Relaxed structures: Cr3Si on ZnTe(110)

The contact is strained to fit the semiconductor's face, in one or more orientations, and the learned potential PET-MAD chose the terminations. DFT then relaxed each cell, with the semiconductor's middle held.

A periodic cell with two interfaces (Cr80Si28Te39Zn39), relaxed in r2SCAN:
186
Lattice="0 6.1147 0 -12.9711 0 0 -5.6682 2.8685 43.6253" pbc="T T T"
Te -10.809 1.529 1.081
Te -6.486 1.529 1.081
Te -2.162 1.529 1.081
Zn -12.971 6.115 1.081
Zn -8.647 6.115 1.081
Zn -4.324 6.115 1.081
Zn -10.809 3.057 3.243
Zn -6.486 3.057 3.243
Zn -2.162 3.057 3.243
Te -12.971 4.586 3.243
Te -8.647 4.586 3.243
Te -4.324 4.586 3.243
Te -10.809 1.529 5.405
Te -6.486 1.529 5.405
Te -2.162 1.529 5.405
Zn -12.971 6.115 5.405
Zn -8.647 6.115 5.405
Zn -4.324 6.115 5.405
Te -4.335 4.537 7.487
Zn -10.806 3.003 7.643
Zn -6.538 3.056 7.55
Zn -2.163 3.067 7.569
Te -12.977 4.58 7.615
Te -8.679 4.565 7.554
Zn -4.209 6.247 9.43
Te -6.472 1.432 9.607
Zn -13.058 6.272 9.637
Te -10.806 1.446 9.838
Zn -8.641 6.019 9.771
Te -2.202 1.709 9.856
Te -8.681 4.07 11.639
Te -4.371 4.807 11.653
Zn -6.31 2.749 11.85
Te -12.918 5.404 12.329
Zn -3.042 2.447 12.416
Zn -10.478 2.061 12.498
Cr -2.956 4.553 14.048
Cr -4.513 6.116 14.04
Si -8.528 6.824 14.004
Cr -12.701 1.48 14.07
Cr -14.134 3.049 14.102
Cr -7.651 2.98 14.07
Si -11.759 3.704 14.111
Si -5.35 3.793 14.139
Cr -9.419 4.582 14.14
Cr -10.918 5.989 14.085
Si -2.092 6.867 14.074
Cr -6.134 1.481 14.157
Cr -3.71 2.262 15.043
Cr -6.939 5.337 15.048
Cr -10.143 2.209 15.067
Cr -13.439 5.292 15.057
Si -11.799 6.82 16.238
Cr -14.234 1.484 16.282
Cr -7.749 1.486 16.277
Cr -12.604 2.995 16.299
Cr -6.139 3.005 16.306
Si -15.046 3.77 16.256
Si -8.549 3.771 16.258
Cr -10.981 4.537 16.301
Cr -4.492 4.549 16.287
Cr -9.357 6.061 16.29
Cr -2.888 6.064 16.26
Si -5.302 6.83 16.303
Cr -10.179 2.237 17.323
Cr -3.692 2.257 17.32
Cr -13.422 5.298 17.316
Cr -6.936 5.305 17.319
Cr -12.609 1.466 18.5
Cr -6.124 1.479 18.519
Cr -14.234 3.01 18.505
Cr -7.755 3.016 18.509
Si -11.801 3.769 18.513
Si -5.312 3.775 18.509
Cr -9.368 4.533 18.506
Cr -2.873 4.528 18.505
Cr -11.001 6.072 18.505
Cr -4.506 6.069 18.52
Si -15.051 6.826 18.498
Si -8.555 6.832 18.511
Cr -10.181 2.242 19.634
Cr -3.692 2.243 19.632
Cr -13.424 5.298 19.63
Cr -6.938 5.296 19.634
Cr -14.23 1.472 20.741
Cr -7.748 1.475 20.748
Cr -12.613 3.008 20.745
Cr -6.127 3.011 20.744
Si -15.042 3.77 20.746
Si -8.563 3.769 20.748
Cr -4.501 4.532 20.744
Cr -9.374 6.066 20.746
Si -11.802 6.826 20.748
Si -5.315 6.829 20.745
Cr -10.991 4.53 20.751
Cr -2.881 6.066 20.751
Cr -10.183 2.238 21.864
Cr -3.691 2.239 21.859
Cr -13.419 5.298 21.856
Cr -6.935 5.3 21.856
Cr -14.229 3.011 22.982
Cr -7.754 3.009 22.976
Si -11.807 3.765 22.995
Si -5.312 3.769 22.98
Cr -15.849 4.534 22.981
Cr -9.372 4.525 22.983
Cr -11.001 6.066 22.997
Cr -4.508 6.071 22.979
Si -15.036 6.833 22.983
Si -8.564 6.822 22.979
Cr -12.599 7.581 22.999
Cr -6.124 7.585 22.982
Cr -10.188 2.233 24.174
Cr -3.694 2.245 24.17
Cr -13.413 5.313 24.173
Cr -6.931 5.296 24.164
Cr -12.626 2.995 25.242
Cr -6.121 3.001 25.198
Si -15.035 3.765 25.205
Si -8.557 3.761 25.204
Cr -11.002 4.53 25.205
Cr -4.512 4.546 25.211
Cr -9.376 6.04 25.197
Cr -15.87 6.055 25.18
Si -5.313 6.832 25.233
Cr -14.226 7.598 25.211
Cr -7.746 7.583 25.182
Si -11.798 6.835 25.292
Cr -10.177 2.237 26.447
Cr -3.699 2.269 26.448
Cr -13.434 5.309 26.426
Cr -6.907 5.263 26.42
Cr -7.69 2.952 27.344
Cr -15.863 4.562 27.342
Si -15.075 6.848 27.35
Si -11.826 3.78 27.429
Cr -9.43 4.473 27.38
Cr -10.886 5.994 27.427
Cr -4.428 6.049 27.402
Si -8.536 6.762 27.375
Cr -6.23 7.648 27.359
Cr -14.25 3.023 27.466
Si -5.275 3.773 27.474
Cr -12.649 7.61 27.584
Zn -7.37 5.026 29.035
Zn -13.285 5.239 28.954
Te -10.422 7.966 29.17
Zn -16.124 5.708 29.662
Te -5.569 6.984 29.839
Te -14.211 7.794 29.848
Te -7.839 4.275 31.618
Te -12.178 4.656 31.582
Zn -5.627 2.793 31.73
Zn -10.133 3.036 31.814
Te -16.433 4.338 31.878
Zn -14.155 3.073 32.114
Zn -7.824 5.866 33.773
Te -9.99 7.45 33.826
Zn -12.152 5.949 33.897
Te -5.694 7.431 33.923
Zn -16.511 5.934 33.956
Te -14.315 7.433 34.015
Zn -9.974 2.842 36.032
Te -12.129 4.393 36.044
Te -7.849 4.416 36.021
Zn -14.307 2.904 36.111
Zn -5.703 2.872 36.066
Te -16.493 4.384 36.094
Zn -16.478 5.926 38.221
Zn -12.154 5.926 38.221
Zn -7.83 5.926 38.221
Te -14.316 7.454 38.221
Te -9.992 7.454 38.221
Te -5.668 7.454 38.221
Zn -14.316 2.868 40.382
Zn -9.992 2.868 40.382
Zn -5.668 2.868 40.382
Te -16.478 4.397 40.382
Te -12.154 4.397 40.382
Te -7.83 4.397 40.382
Zn -16.478 5.926 42.544
Zn -12.154 5.926 42.544
Zn -7.83 5.926 42.544
Te -14.316 7.454 42.544
Te -9.992 7.454 42.544
Te -5.668 7.454 42.544

A periodic cell with two interfaces (Cr44Si16Te26Zn22), relaxed in r2SCAN:
108
Lattice="4.3237 6.1147 0 -4.3237 6.1147 0 -1.1689 -2.2019 39.2465" pbc="T T T"
Zn 0 0 1.081
Zn 0 6.115 1.081
Te -2.162 7.643 1.081
Te 2.162 7.643 1.081
Zn -2.162 3.057 3.243
Zn 2.162 3.057 3.243
Te 0 4.586 3.243
Te 0 10.701 3.243
Zn 0 0 5.405
Zn 0 6.115 5.405
Te -2.162 7.643 5.405
Te 2.162 7.643 5.405
Te -0.02 4.558 7.518
Te 0.021 10.673 7.517
Zn -2.161 2.964 7.631
Zn 2.162 3.073 7.595
Zn -0.089 0.136 9.506
Zn 0.091 6.252 9.506
Te -2.161 7.63 9.812
Te 2.163 7.748 9.866
Te -0.043 4.517 11.615
Te 0.05 10.631 11.615
Zn -2.165 8.619 12.318
Cr -2.158 4.67 13.476
Cr 2.168 4.755 13.472
Cr -0.01 -0.153 13.782
Cr 0.014 5.96 13.784
Si -2.159 6.898 14.335
Si 2.163 7.003 14.274
Si -0.017 3.734 14.439
Si 0.018 9.85 14.437
Cr 2.163 3.109 15.059
Cr -0.004 1.463 15.216
Cr -2.162 3.12 15.213
Cr 0.007 7.579 15.215
Cr -3.23 5.336 16.034
Cr -1.091 5.335 16.038
Cr 1.102 5.336 16.009
Cr 3.224 5.335 16.014
Cr -2.163 1.522 16.803
Cr 0.006 3.069 16.837
Cr -2.163 7.638 16.779
Cr -0.006 9.184 16.834
Si 0 0.766 17.63
Si -2.162 3.815 17.645
Si 2.162 3.804 17.619
Si -0.001 6.88 17.63
Cr -2.164 6.128 18.438
Cr 2.162 6.112 18.442
Cr -4.325 4.58 18.453
Cr 0.003 4.579 18.455
Cr -1.086 2.291 19.262
Cr 1.086 2.291 19.259
Cr -1.087 8.407 19.264
Cr 1.088 8.404 19.257
Cr 0.002 0.011 20.066
Cr -2.165 4.577 20.066
Cr 2.158 4.577 20.062
Cr 0.003 6.125 20.071
Si -0.007 3.818 20.88
Si -2.157 6.884 20.873
Si 2.168 6.882 20.877
Si -0.008 9.931 20.873
Cr 0.008 1.539 21.69
Cr -2.173 3.054 21.695
Cr 2.149 3.052 21.698
Cr 0.006 7.65 21.691
Cr -3.235 5.348 22.459
Cr 3.238 5.346 22.471
Cr -1.08 5.354 22.479
Cr 1.083 5.351 22.473
Cr -2.144 1.497 23.339
Cr -2.134 7.604 23.341
Cr -0.021 9.211 23.342
Cr -0.032 3.097 23.363
Si 0.069 0.731 24.038
Si 2.091 3.829 24.089
Si -2.227 3.854 24.085
Si 0.06 6.868 24.081
Cr -4.376 4.72 24.95
Cr -0.048 4.745 24.998
Cr -2.124 5.984 25.016
Cr 2.188 5.972 24.987
Te -1.075 2.22 25.892
Te -1.071 8.407 25.941
Te -3.39 5.49 27.342
Te 1.292 5.314 27.397
Zn -1.136 4.341 27.69
Te -1.157 8.593 29.421
Zn 0.914 7.041 29.497
Te -1.18 2.459 29.579
Zn -3.288 7.124 29.586
Zn -1.169 9.982 31.65
Zn -1.163 3.985 31.746
Te -3.354 5.463 31.659
Te 1.023 5.466 31.653
Te -1.169 2.384 33.842
Zn -3.331 6.97 33.842
Zn 0.993 6.97 33.842
Te -1.169 8.499 33.842
Zn -1.169 3.913 36.004
Te -3.331 5.441 36.004
Te 0.993 5.441 36.004
Zn -1.169 10.027 36.004
Te -1.169 2.384 38.166
Zn -3.331 6.97 38.166
Zn 0.993 6.97 38.166
Te -1.169 8.499 38.166
